Relaxed structures: Pnnm RuSb2(010) on F-43m CdS(110)

4 cells of RuSb2(010) on 3 of CdS(110), with [100] along [001]; the film is strained by −1.6% and −2.9% in the plane and +1.0% along its normal. The learned potential PET-MAD placed the film on the substrate, for up to three pairs of terminations. DFT then relaxed up to 6 Å on each side of the interface, with the rest of the substrate held and the rest of the film rigid, and the same atoms of each slab alone.

The interface (33 Cd, 28 Ru, 33 S and 56 Sb atoms), relaxed in r2SCAN+rVV10:
150
Lattice="0 5.862 0 -12.4352 0 0 0 0 60.48" pbc="T T F"
S -10.355 1.59 7.845
S -6.21 1.59 7.845
S -2.065 1.59 7.845
Cd -12.429 0.443 8.493
Cd -8.283 0.443 8.493
Cd -4.138 0.443 8.493
Cd -10.358 2.965 9.942
Cd -6.213 2.965 9.942
Cd -2.067 2.965 9.942
S -12.43 4.418 10.111
S -8.285 4.418 10.111
S -4.14 4.418 10.111
S -10.359 1.511 12.082
S -6.214 1.511 12.082
S -2.069 1.511 12.082
Cd -12.432 0.048 12.176
Cd -8.287 0.048 12.176
Cd -4.142 0.048 12.176
Cd -10.363 2.931 14.186
Cd -6.218 2.931 14.186
Cd -2.072 2.931 14.186
S -8.29 4.396 14.186
S -4.145 4.396 14.186
S 0 4.396 14.186
Cd -8.29 0 16.259
Cd -4.145 0 16.259
Cd 0 0 16.259
S -10.363 1.466 16.259
S -6.218 1.466 16.259
S -2.072 1.466 16.259
Cd -10.363 2.931 18.331
Cd -6.218 2.931 18.331
Cd -2.072 2.931 18.331
S -8.29 4.396 18.331
S -4.145 4.396 18.331
S 0 4.396 18.331
Cd -8.29 0 20.404
Cd -4.145 0 20.404
Cd 0 0 20.404
S -10.363 1.466 20.404
S -6.218 1.466 20.404
S -2.072 1.466 20.404
Cd -10.363 2.931 22.477
Cd -6.218 2.931 22.477
Cd -2.072 2.931 22.477
S -8.29 4.396 22.477
S -4.145 4.396 22.477
S 0 4.396 22.477
Cd -8.263 0.11 24.433
Cd -0.034 0.111 24.432
Cd -4.149 0.024 24.506
S -10.366 1.498 24.574
S -6.186 1.53 24.608
S -2.111 1.53 24.607
S -8.298 4.355 26.372
S -0.005 4.355 26.371
S -4.152 4.438 26.587
Cd -10.37 2.941 26.701
Cd -6.223 2.967 26.757
Cd -2.081 2.968 26.756
Cd -12.36 0.034 28.314
Cd -8.384 0.034 28.316
Cd -4.152 0.18 28.558
S -10.372 1.51 28.806
S -6.38 1.483 28.84
S -1.926 1.485 28.84
Sb -11.972 4.071 30.421
Sb -8.781 4.071 30.422
Sb -5.672 4.102 30.402
Sb -2.648 4.102 30.404
Ru -10.377 2.216 31.322
Ru -7.191 2.221 31.387
Ru -1.127 2.221 31.386
Ru -4.16 2.235 31.509
Sb -11.944 0.315 32.298
Sb -8.809 0.315 32.298
Sb -5.704 0.29 32.352
Sb -2.615 0.292 32.353
Sb -10.377 3.212 33.726
Sb -7.275 3.216 33.748
Sb -1.043 3.216 33.748
Sb -4.159 3.23 33.806
Ru -11.927 5.101 34.715
Ru -8.826 5.101 34.715
Ru -5.723 5.097 34.742
Ru -2.595 5.097 34.742
Sb -10.377 1.114 35.696
Sb -7.269 1.114 35.696
Sb -4.16 1.114 35.696
Sb -1.051 1.114 35.696
Sb -11.93 4.045 37.135
Sb -8.821 4.045 37.135
Sb -5.712 4.045 37.135
Sb -2.603 4.045 37.135
Ru -10.375 2.159 38.106
Ru -7.266 2.159 38.106
Ru -4.158 2.159 38.106
Ru -1.049 2.159 38.106
Sb -11.93 0.276 39.079
Sb -8.821 0.276 39.079
Sb -5.713 0.276 39.079
Sb -2.604 0.276 39.079
Sb -10.377 3.207 40.518
Sb -7.269 3.207 40.518
Sb -4.16 3.207 40.518
Sb -1.051 3.207 40.518
Ru -11.931 5.091 41.49
Ru -8.823 5.091 41.49
Ru -5.714 5.091 41.49
Ru -2.605 5.091 41.49
Sb -10.377 1.114 42.461
Sb -7.269 1.114 42.461
Sb -4.16 1.114 42.461
Sb -1.051 1.114 42.461
Sb -11.93 4.045 43.901
Sb -8.821 4.045 43.901
Sb -5.712 4.045 43.901
Sb -2.603 4.045 43.901
Ru -10.375 2.159 44.872
Ru -7.266 2.159 44.872
Ru -4.158 2.159 44.872
Ru -1.049 2.159 44.872
Sb -11.93 0.276 45.845
Sb -8.821 0.276 45.845
Sb -5.713 0.276 45.845
Sb -2.604 0.276 45.845
Sb -10.377 3.207 47.284
Sb -7.269 3.207 47.284
Sb -4.16 3.207 47.284
Sb -1.051 3.207 47.284
Ru -11.934 5.08 48.257
Ru -8.825 5.08 48.257
Ru -5.716 5.08 48.257
Ru -2.607 5.08 48.257
Sb -10.378 1.102 49.198
Sb -7.269 1.102 49.198
Sb -4.16 1.102 49.198
Sb -1.052 1.102 49.198
Sb -11.927 4.033 50.709
Sb -8.818 4.033 50.709
Sb -5.709 4.033 50.709
Sb -2.6 4.033 50.709
Ru -10.373 2.076 51.512
Ru -7.265 2.076 51.512
Ru -4.156 2.076 51.512
Ru -1.047 2.076 51.512
Sb -11.93 0.294 52.707
Sb -8.821 0.294 52.707
Sb -5.712 0.294 52.707
Sb -2.603 0.294 52.707

The strained slab of Pnnm RuSb2(010) alone (28 Ru and 56 Sb atoms), relaxed in r2SCAN+rVV10:
84
Lattice="0 5.862 0 -12.4352 0 0 0 0 35.84" pbc="T T F"
Sb -11.932 4.06 6.704
Sb -8.823 4.059 6.705
Sb -5.714 4.06 6.705
Sb -2.605 4.059 6.706
Ru -10.378 2.257 7.908
Ru -7.268 2.256 7.908
Ru -4.16 2.256 7.908
Ru -1.051 2.256 7.908
Sb -11.933 0.3 8.712
Sb -8.824 0.3 8.712
Sb -5.715 0.3 8.712
Sb -2.606 0.3 8.712
Sb -10.379 3.256 10.197
Sb -7.27 3.256 10.197
Sb -4.161 3.256 10.197
Sb -1.052 3.256 10.197
Ru -11.933 5.125 11.157
Ru -8.824 5.125 11.157
Ru -5.716 5.125 11.157
Ru -2.607 5.125 11.157
Sb -10.38 1.138 12.126
Sb -7.271 1.138 12.126
Sb -4.162 1.138 12.126
Sb -1.053 1.138 12.126
Sb -11.932 4.069 13.566
Sb -8.823 4.069 13.566
Sb -5.715 4.069 13.566
Sb -2.606 4.069 13.566
Ru -10.377 2.183 14.537
Ru -7.269 2.183 14.537
Ru -4.16 2.183 14.537
Ru -1.051 2.183 14.537
Sb -11.933 0.299 15.509
Sb -8.824 0.299 15.509
Sb -5.715 0.299 15.509
Sb -2.606 0.299 15.509
Sb -10.38 3.23 16.948
Sb -7.271 3.23 16.948
Sb -4.162 3.23 16.948
Sb -1.053 3.23 16.948
Ru -11.934 5.115 17.92
Ru -8.825 5.115 17.92
Ru -5.716 5.115 17.92
Ru -2.607 5.115 17.92
Sb -10.38 1.138 18.892
Sb -7.271 1.138 18.892
Sb -4.162 1.138 18.892
Sb -1.053 1.138 18.892
Sb -11.932 4.069 20.331
Sb -8.823 4.069 20.331
Sb -5.715 4.069 20.331
Sb -2.606 4.069 20.331
Ru -10.377 2.183 21.303
Ru -7.269 2.183 21.303
Ru -4.16 2.183 21.303
Ru -1.051 2.183 21.303
Sb -11.933 0.299 22.275
Sb -8.824 0.299 22.275
Sb -5.715 0.299 22.275
Sb -2.606 0.299 22.275
Sb -10.38 3.23 23.714
Sb -7.271 3.23 23.714
Sb -4.162 3.23 23.714
Sb -1.053 3.23 23.714
Ru -11.936 5.104 24.688
Ru -8.827 5.104 24.688
Ru -5.718 5.104 24.688
Ru -2.61 5.104 24.688
Sb -10.38 1.126 25.628
Sb -7.271 1.126 25.628
Sb -4.163 1.126 25.628
Sb -1.054 1.126 25.628
Sb -11.929 4.057 27.139
Sb -8.82 4.057 27.139
Sb -5.711 4.057 27.139
Sb -2.603 4.057 27.139
Ru -10.376 2.099 27.942
Ru -7.267 2.099 27.942
Ru -4.158 2.099 27.942
Ru -1.049 2.099 27.942
Sb -11.932 0.318 29.137
Sb -8.823 0.318 29.137
Sb -5.715 0.318 29.137
Sb -2.606 0.318 29.137
